Relaxed surfaces of Lu3InO6 (R-3)

Miller indices refer to the conventional cell with roughly a = 9.3 Å, c = 10.9 Å. A slab's termination, or an adsorbate's site, needn't be the most stable one. Unless it was free, the lattice is the bulk crystal's, which may come from another functional.

A (21-34) slab (10 In, 30 Lu and 60 O atoms), relaxed in r2SCAN:
100
Lattice="6.5039 0 0 0.4045 20.7542 0 0 0 24.4713" pbc="T T F"
O 4.468 16.431 7.686
Lu 4.624 9.192 7.842
O 6.253 10.706 7.911
O 5.935 18.833 7.879
O 1.12 5.623 8.014
O 2.668 8.501 8.133
O 2.773 13.062 8.143
In 6.453 16.861 8.192
O 6.193 2.185 8.27
In 3.067 6.332 8.312
Lu 0.731 12.555 8.336
Lu 3.828 18.555 8.259
O 3.951 20.669 8.272
O 3.476 4.287 8.369
O 5.046 7.271 8.444
Lu 2.877 15.238 8.404
O 0.6 14.794 8.524
Lu 5.727 0.157 8.627
Lu 1.31 3.56 8.66
O 1.998 17.278 8.671
Lu 4.614 3.116 9.653
Lu 6.612 6.512 9.69
O 4.154 10.223 9.668
O 5.746 12.707 9.892
Lu 3.595 12.359 9.994
O 1.209 20.249 10.011
O 6.422 4.338 10.106
In 6.176 10.549 10.137
In 2.823 0.288 10.226
O 2.428 2.389 10.151
O 3.747 14.69 10.213
O 2.322 6.726 10.324
Lu 2.478 8.913 10.283
O 1.659 11.356 10.311
O 6.232 16.912 10.366
O 3.709 18.771 10.399
O 4.902 0.954 10.506
O 0.341 8.629 10.575
Lu 5.985 14.762 10.566
Lu 1.529 18.176 10.742
O 4.072 4.053 11.658
O 5.498 6.474 11.748
Lu 6.442 0.457 11.929
O 1.011 14.163 11.949
Lu 4.816 17.68 11.898
Lu 3.313 6.104 12.116
In 6.099 4.464 12.236
O 3.509 8.483 12.167
O 3.455 12.673 12.209
In 3.05 14.842 12.236
O 6.575 18.967 12.215
O 2.186 0.446 12.304
O 6.029 10.716 12.256
O 2.645 17.01 12.262
Lu 2.382 2.825 12.356
Lu 5.757 8.472 12.543
O 5.088 15.521 12.522
Lu 1.284 12.003 12.574
O 0.197 2.455 12.724
O 1.623 4.876 12.814
Lu 4.57 11.507 13.729
O 5.354 0.3 13.896
Lu 6.619 14.921 13.905
O 0.793 7.975 13.965
O 3.373 2.203 14.148
O 2.39 10.912 14.072
O 6.372 12.771 14.105
Lu 3.217 0.016 14.188
In 2.872 8.641 14.245
O 4.44 18.327 14.16
O 3.267 6.54 14.321
O 2.353 14.993 14.258
In 6.427 19.134 14.334
O 5.777 4.591 14.365
O 4.891 9.434 14.461
Lu 2.505 17.324 14.477
O 0.353 16.976 14.58
Lu 5.587 2.417 14.781
Lu 1.081 5.813 14.819
O 1.945 19.46 14.804
Lu 4.385 5.369 15.812
Lu 6.472 8.772 15.844
O 4.102 12.405 15.801
O 5.5 14.889 15.947
O 0.649 1.658 16.027
O 2.219 4.642 16.103
Lu 3.222 14.445 16.067
Lu 5.369 17.128 16.136
In 2.628 2.597 16.159
O 6.005 6.743 16.201
O 2.149 9.014 16.199
Lu 2.272 11.128 16.212
O 3.027 0.428 16.339
In 6.151 12.822 16.279
O 3.326 16.621 16.329
O 4.575 3.306 16.457
O 6.668 10.85 16.592
O 6.351 18.977 16.56
Lu 1.475 20.491 16.63
O 1.632 13.252 16.785

A (21-31) slab (8 In, 24 Lu and 48 O atoms), relaxed in r2SCAN with the first 31 atoms held:
80
Lattice="6.5039 0 0 -0.6067 14.3483 0 0 0 26.8769" pbc="T T F"
Lu 3.322 5.169 11.397
Lu 1.131 7.86 11.409
In 3.05 1.236 11.557
Lu 4.362 8.961 11.704
Lu 2.171 11.652 11.716
Lu 5.378 13.938 11.905
O -0.015 11.996 12.034
O 3.126 13.565 12.049
O 1.006 1.069 12.319
O 2.214 9.463 12.38
O 1.633 6.004 12.549
O 5.811 7.616 12.687
In 6.099 5.512 13.028
O -0.116 3.409 13.369
O 4.062 5.021 13.508
O 3.481 1.562 13.677
O 4.689 9.956 13.737
O 1.962 11.808 14.008
O 5.103 13.378 14.022
Lu -0.29 11.436 14.152
Lu 2.917 13.722 14.341
Lu 1.333 2.064 14.353
In 2.645 9.789 14.5
Lu 4.564 3.165 14.648
Lu 2.373 5.856 14.659
Lu 5.581 8.142 14.848
O 0.187 6.2 14.978
O 3.328 7.769 14.993
O 2.417 3.667 15.324
O 0.601 9.621 15.263
O 1.836 0.208 15.493
O 4.074 2.154 7.752
O 2.985 13.027 7.846
O 4.972 7.195 7.99
O 2.131 9.055 8.058
O 5.31 10.532 8.105
Lu -0.069 8.691 8.347
Lu 3.211 10.913 8.435
Lu 1.06 13.5 8.577
In 2.991 7.174 8.675
Lu 4.554 0.468 8.758
Lu 2.586 3.156 8.817
O 0.478 3.538 8.979
Lu 5.809 5.321 8.991
O 3.52 5.069 9.072
O 0.896 6.835 9.321
O 2.496 0.773 9.521
O 1.42 11.724 9.611
O 5.63 13.472 9.57
In 5.862 11.32 10.054
O -0.313 9.193 10.415
O 3.846 10.817 10.522
O 5.08 1.404 10.766
O 3.289 7.362 10.777
O 2.41 3.232 11.013
O 5.516 4.835 11.034
Lu 0.124 2.88 11.165
O 6.008 1.826 15.591
In 5.71 14.054 16.034
O 5.987 11.957 16.294
O 3.681 13.588 16.406
O 3.12 10.15 16.529
O 4.828 4.156 16.717
O 2.217 5.977 16.944
O 5.231 7.687 16.959
Lu 3.101 7.915 17.183
Lu -0.079 5.626 17.278
In 2.787 3.848 17.418
Lu 0.984 10.717 17.382
Lu 4.151 11.629 17.548
Lu 2.57 0.058 17.598
Lu 5.813 2.289 17.709
O 0.45 0.479 17.922
O 3.627 1.928 17.969
O 0.809 3.732 17.995
O 2.174 12.307 18.195
O 1.556 8.841 18.319
O 5.585 10.321 18.549
In 6.119 8.345 18.859
O 6.05 6.399 19.2

A (0001) slab (12 In, 36 Lu and 72 O atoms), relaxed in r2SCAN:
120
Lattice="9.3398 0 0 0 16.177 0 0 0 26.1492" pbc="T T F"
In 0.01 0.005 7.499
O 8.138 3.837 8.529
O 1.929 5.122 8.519
O 8.589 7.232 8.527
O 3.468 11.925 8.485
O 6.621 13.233 8.492
O 3.924 15.269 8.499
O 7.668 0.218 8.71
O 1.027 1.336 8.738
O 0.651 14.626 8.729
O 5.351 6.463 9.014
O 2.912 8.306 9.025
O 5.727 9.502 8.999
Lu 5.47 0.415 9.137
Lu 2.303 3.168 9.17
Lu 6.229 4.559 9.246
Lu 6.944 11.212 9.227
Lu 1.588 12.596 9.158
In 9.329 5.417 9.33
Lu 0.803 8.493 9.27
In 4.674 13.452 9.292
Lu 6.85 7.819 9.739
Lu 3.81 10.117 9.737
Lu 8.455 2.15 9.814
Lu 3.326 6.333 9.753
Lu 7.924 14.338 9.8
Lu 2.297 15.862 9.814
O 3.622 1.414 9.858
O 6.28 2.352 9.898
O 4.101 4.17 9.881
O 8.296 9.577 9.908
O 1.586 10.551 9.877
O 8.801 12.365 9.888
O 2.692 13.745 10.54
O 5.881 15.093 10.532
O 0.774 3.509 10.556
O 7.478 5.574 10.603
O 1.112 6.877 10.61
O 5.43 11.812 10.591
In 4.663 2.667 11.277
In 0.003 10.813 11.279
O 8.531 1.703 11.978
O 3.566 6.545 11.975
O 6.552 7.897 11.968
O 3.899 9.825 11.959
O 8.251 14.638 11.963
O 1.883 16.016 11.964
O 3.04 2.905 12.641
O 5.699 3.983 12.617
O 0.618 9.246 12.6
O 7.7 11.048 12.631
O 5.276 1.165 12.671
Lu 0.854 3.212 12.673
Lu 7.042 5.775 12.678
Lu 1.467 7.192 12.69
Lu 5.489 11.309 12.673
O 1.014 12.091 12.651
Lu 2.365 13.823 12.67
Lu 6.137 15.308 12.658
In 0 0 13.075
In 4.67 8.089 13.075
Lu 3.203 0.869 13.491
Lu 6.975 2.354 13.48
O 8.326 4.086 13.498
Lu 3.851 4.868 13.476
O 1.639 5.129 13.518
O 8.722 6.931 13.549
Lu 7.873 8.985 13.46
Lu 2.298 10.402 13.472
O 3.641 12.194 13.532
Lu 8.486 12.965 13.476
O 6.3 13.272 13.509
O 4.063 15.012 13.478
O 7.456 0.161 14.185
O 1.088 1.539 14.186
O 5.441 6.353 14.19
O 2.788 8.28 14.182
O 5.773 9.632 14.174
O 0.809 14.474 14.171
In 9.337 5.364 14.87
In 4.677 13.51 14.872
O 8.228 9.3 15.539
O 1.862 10.603 15.546
O 3.459 1.084 15.617
O 6.648 2.432 15.609
O 3.91 4.365 15.558
O 8.566 12.668 15.594
O 1.043 6.6 16.242
Lu 7.042 0.315 16.335
Lu 1.416 1.84 16.35
O 0.539 3.812 16.261
O 7.754 5.626 16.273
O 5.239 12.007 16.268
O 3.06 13.825 16.251
Lu 0.885 14.027 16.335
O 5.718 14.764 16.291
Lu 5.53 6.06 16.412
Lu 2.49 8.358 16.411
Lu 6.013 9.844 16.396
In 0.011 10.76 16.819
In 4.665 2.725 16.857
Lu 2.396 4.965 16.922
Lu 8.537 7.684 16.88
Lu 3.111 11.618 16.903
Lu 7.752 3.581 16.991
Lu 7.037 13.009 16.979
Lu 3.87 15.762 17.012
O 6.428 7.871 17.124
O 3.989 9.714 17.135
O 3.613 6.675 17.151
O 8.688 1.551 17.42
O 8.313 14.841 17.412
O 1.672 15.959 17.439
O 0.75 8.945 17.623
O 7.411 11.055 17.63
O 1.201 12.34 17.621
O 5.416 0.908 17.65
O 2.719 2.944 17.658
O 5.872 4.252 17.664
In 9.33 16.172 18.651

A (11-23) slab (8 In, 24 Lu and 48 O atoms), relaxed in r2SCAN with the first 30 atoms held:
80
Lattice="6.5039 0 0 0.2022 14.7215 0 0 0 26.5031" pbc="T T F"
O 6.013 3.436 11.304
O 5.71 13.879 11.352
O 3.531 1.134 11.501
Lu 1.333 4.719 11.524
O 4.264 11.455 11.594
Lu 3.524 13.567 11.702
Lu 5.783 1.286 11.871
In 6.302 11.943 12.076
Lu 0.114 7.879 12.282
Lu 2.576 10.319 12.451
Lu 4.564 4.445 12.629
O 1.836 12.432 12.559
O 2.367 8.031 12.651
O 6.388 5.728 12.849
O 0.389 10.007 12.801
O 2.417 3.779 13.145
O 0.804 0.9 13.358
In 2.847 1.666 13.511
O 4.891 2.432 13.664
O 3.481 14.273 13.877
O 5.508 8.046 14.221
O 6.013 12.324 14.173
O 3.531 10.022 14.371
Lu 1.333 13.608 14.393
O 4.062 5.621 14.463
Lu 3.322 7.734 14.571
Lu 5.783 10.174 14.74
In 6.099 6.11 14.946
Lu 6.416 2.045 15.151
Lu 2.373 4.486 15.32
O 1.218 12.659 7.756
In 3.193 13.099 8.137
O 3.546 11.089 8.243
O 6.332 9.173 8.472
O 4.635 14.455 8.489
O 5.732 5.054 8.606
O 3.728 6.93 8.734
Lu 1.39 10.597 8.692
O 4.254 2.714 8.806
Lu 3.59 4.776 8.977
Lu 5.884 7.171 9.056
In 6.266 3.117 9.166
Lu 6.598 13.803 9.268
Lu 2.759 1.389 9.568
O 1.821 3.574 9.614
Lu 4.751 10.224 9.716
O 0.405 1.19 9.785
O 6.492 11.591 9.959
O 2.354 13.926 9.964
O 2.533 9.634 10.328
O 0.967 6.727 10.537
In 2.971 7.54 10.59
O 5.054 8.239 10.848
O 3.461 5.355 11.075
O 2.125 2.157 15.503
O 1.595 6.552 15.547
Lu 4.609 13.332 15.487
O 0.094 4.149 15.725
O 6.374 14.665 15.716
O 2.442 12.761 16.019
O 0.834 9.799 16.222
In 2.886 10.577 16.351
O 4.932 11.35 16.53
O 3.326 8.492 16.642
O 3.386 3.977 17.144
Lu 3.096 1.751 17.312
O 5.747 6.396 17.313
O 5.404 2.142 17.366
Lu 5.38 4.278 17.451
Lu 1.183 7.774 17.471
O 4.182 14.45 17.454
In 6.06 0.177 17.853
Lu 6.561 10.899 17.958
Lu 2.408 13.236 18.112
O 1.551 0.713 18.283
Lu 4.372 7.768 18.263
O 2.24 11.119 18.295
O 0.289 13.026 18.498
O 6.106 8.96 18.634
O 2.518 7.107 18.864

A (12-32) slab (8 In, 24 Lu and 48 O atoms), relaxed in r2SCAN:
80
Lattice="9.0538 0 0 -0.2905 11.3775 0 0 0 25.5895" pbc="T T F"
Lu 0.601 6.288 7.892
O 0.167 4.333 8.094
O 5.324 7.204 8.103
Lu 7.222 0.264 8.239
O 8.199 9.884 8.206
O 5.43 1.386 8.329
O 2.221 0.847 8.461
O 2.319 6.565 8.834
In 3.751 11.265 8.842
Lu 1.366 2.738 8.908
In 4.296 5.663 8.928
Lu 6.746 8.368 8.95
O 5.883 4.331 9.105
O 2.588 9.608 9.218
O 8.297 6.748 9.335
O 5.696 10.255 9.253
O 8.664 1.219 9.352
O 3.145 3.785 9.455
Lu 0.743 10.686 9.525
Lu 7.741 4.575 9.947
Lu 4.977 2.645 10.14
Lu 2.534 7.955 10.603
O 0.595 3.5 10.79
O 4.44 0.537 10.851
O 3.937 6.136 11.017
O 6.591 8.359 11.101
O 0.635 9.082 11.053
O 6.873 2.944 11.277
In 8.63 1.694 11.495
Lu 2.372 4.598 11.484
In 8.476 7.398 11.493
Lu 5.517 10.304 11.468
O 1.329 0.432 11.579
O 7.206 5.699 11.781
O 1.293 6.478 11.871
O 3.984 8.764 12.011
O 3.766 2.948 12.052
O 7.353 11.24 12.141
Lu 5.391 6.956 12.333
Lu 3.2 0.844 12.62
Lu 0.165 10.164 12.97
Lu 7.028 4.053 13.257
O 4.775 11.146 13.448
O 8.652 8.06 13.537
O 8.435 2.244 13.579
O 2.071 4.53 13.719
O 5.212 5.31 13.809
O 2.036 10.576 14.01
Lu 6.902 0.704 14.121
In 3.942 3.61 14.096
Lu 0.992 6.411 14.106
In 3.788 9.314 14.095
O 5.545 8.064 14.313
O 2.729 1.927 14.537
O 5.828 2.649 14.489
O 8.481 4.873 14.572
O 7.978 10.472 14.739
O 2.77 7.509 14.8
Lu 0.831 3.054 14.987
Lu 7.441 8.363 15.449
Lu 4.678 6.433 15.643
Lu 2.622 0.322 16.065
O 0.22 7.224 16.135
O 3.755 9.789 16.237
O 6.722 0.753 16.336
O 4.122 4.261 16.255
O 0.776 1.401 16.372
O 6.536 6.677 16.485
Lu 5.673 2.64 16.64
In 8.123 5.346 16.662
Lu 1.998 8.271 16.681
In 8.377 11.121 16.748
O 1.046 4.443 16.755
O 1.144 10.161 17.128
O 6.989 9.622 17.261
O 4.219 1.125 17.384
Lu 5.196 10.745 17.351
O 7.094 3.804 17.487
O 3.197 6.676 17.496
Lu 2.763 4.72 17.697

A (21-31) slab (16 In, 48 Lu and 96 O atoms), relaxed in r2SCAN:
160
Lattice="13.0078 0 0 -0.6067 14.3483 0 0 0 27.015" pbc="T T F"
In 12.291 13.974 7.648
O 6.387 11.915 7.8
O -0.34 12.036 7.858
O 3.471 13.706 8.222
O 10.37 13.857 8.172
O 9.696 10.221 8.357
O 5.196 4.48 8.495
O 11.682 4.461 8.517
O 8.819 6.259 8.533
O 3.172 10.435 8.459
O 0.808 1.146 8.587
O 2.318 6.345 8.595
O 11.966 7.712 8.628
O 5.43 7.76 8.629
Lu 4.614 12.045 8.802
Lu 0.147 5.975 8.874
Lu 6.627 5.995 8.856
Lu 9.853 8.148 8.961
Lu 3.339 8.296 8.959
Lu 7.678 10.904 8.973
Lu 1.2 11.064 9.093
In 9.682 4.433 9.191
In 3.216 4.492 9.18
Lu 10.799 11.802 9.172
Lu 9.256 0.335 9.311
Lu 2.822 0.437 9.302
O 7.207 0.859 9.48
O 10.229 2.305 9.548
Lu 6.026 2.641 9.495
Lu 12.522 2.712 9.452
O 3.762 2.379 9.595
O 1.116 4.098 9.874
O 7.617 4.104 9.88
O 8.735 12.503 9.92
O 8.106 8.898 10.097
O 1.587 9.056 10.114
O 12.278 10.61 10.217
O 5.849 10.685 10.233
O 1.444 12.821 10.197
In 12.579 8.537 10.515
In 6.062 8.587 10.511
O 6.409 6.435 10.946
O -0.097 6.414 10.966
O 4.022 8.084 11.039
O 10.552 8.026 11.065
O 11.223 12.957 11.231
O 4.627 13.054 11.176
O 10.031 4.611 11.315
O 3.491 4.666 11.299
O 9.119 0.494 11.494
O 12.285 1.985 11.452
O 5.736 2.154 11.544
Lu 6.795 0.15 11.577
O 2.53 0.628 11.558
Lu -0.22 14.322 11.743
Lu 10.032 2.417 11.858
Lu 3.531 2.489 11.873
Lu 7.858 5.106 11.928
Lu 1.359 5.119 11.958
In 2.641 12.845 11.987
In 9.179 12.801 12.009
Lu 4.584 6.278 12.189
Lu 2.333 8.896 12.212
Lu 8.839 8.884 12.184
Lu 11.1 6.236 12.282
Lu 5.537 11.215 12.303
Lu 12.081 11.114 12.39
O 0.151 9.173 12.532
O 6.664 9.249 12.5
O 3.29 10.821 12.504
O 9.837 10.787 12.518
O 7.09 12.701 12.696
O 2.419 6.717 12.915
O 8.929 6.707 12.901
O 0.579 12.614 12.885
O 8.329 3.233 13.068
O 1.83 3.25 13.052
O 12.535 4.846 13.246
O 6.031 4.899 13.225
In 12.816 2.73 13.463
In 6.291 2.782 13.552
O 0.068 0.613 13.791
O 6.572 0.666 13.769
O 10.778 2.28 13.947
O 4.269 2.262 13.964
O 4.914 7.247 14.13
O 3.074 13.144 14.1
O 9.572 13.154 14.114
O 11.411 7.16 14.319
O 2.202 9.04 14.511
O 8.664 9.074 14.497
O 11.837 10.612 14.515
O 5.342 10.688 14.483
Lu 6.42 8.747 14.625
Lu -0.044 8.646 14.712
Lu 7.4 13.625 14.733
Lu 3.16 10.964 14.803
Lu 9.662 10.977 14.831
Lu 0.909 13.583 14.826
In 2.851 7.015 15.028
In 9.322 7.06 15.006
Lu 4.741 0.393 15.057
Lu 11.249 0.407 15.087
Lu 2.568 3.023 15.142
Lu 9.075 3.096 15.157
Lu 5.713 5.539 15.272
Lu 12.313 5.362 15.438
O 0.364 3.359 15.471
O 3.569 4.884 15.457
O 9.989 5.019 15.521
O 6.822 3.528 15.563
O 2.608 0.847 15.717
O 9.076 0.901 15.7
O 0.866 6.807 15.839
O 7.278 6.904 15.784
O 7.949 11.835 15.95
O 1.471 11.777 15.976
O 5.59 13.447 16.049
O 12.092 13.425 16.069
In 5.922 11.324 16.5
In 12.439 11.274 16.504
O 4.049 7.04 16.818
O -0.356 9.176 16.782
O 6.223 9.251 16.798
O 3.906 10.805 16.901
O 10.395 10.963 16.918
O 4.983 1.414 17.141
O 11.49 1.408 17.135
O 9.766 7.358 17.096
O 2.337 3.133 17.42
Lu 0.073 2.872 17.521
O 8.878 3.207 17.467
O 11.9 4.653 17.535
Lu 6.586 2.801 17.564
Lu 3.278 5.075 17.713
Lu 9.851 5.178 17.704
In 2.883 1.021 17.836
In 9.426 1.079 17.824
Lu 7.701 8.059 17.843
Lu 4.292 8.797 17.922
Lu 10.823 8.956 18.042
Lu 2.154 11.565 18.056
Lu 8.647 11.712 18.054
Lu 5.346 13.886 18.141
Lu 0.879 7.816 18.213
Lu 11.874 13.866 18.159
O 5.291 4.367 18.429
O 0.063 12.1 18.386
O 6.535 12.149 18.387
O 3.175 13.516 18.42
O 0.904 1.032 18.52
O 7.425 1.052 18.498
O 9.681 13.601 18.483
O 2.321 9.426 18.556
O 8.805 9.64 18.658
O 8.131 6.004 18.843
O 2.022 6.155 18.793
O 5.832 7.825 19.157
O 12.114 7.946 19.215
In 6.209 5.887 19.367
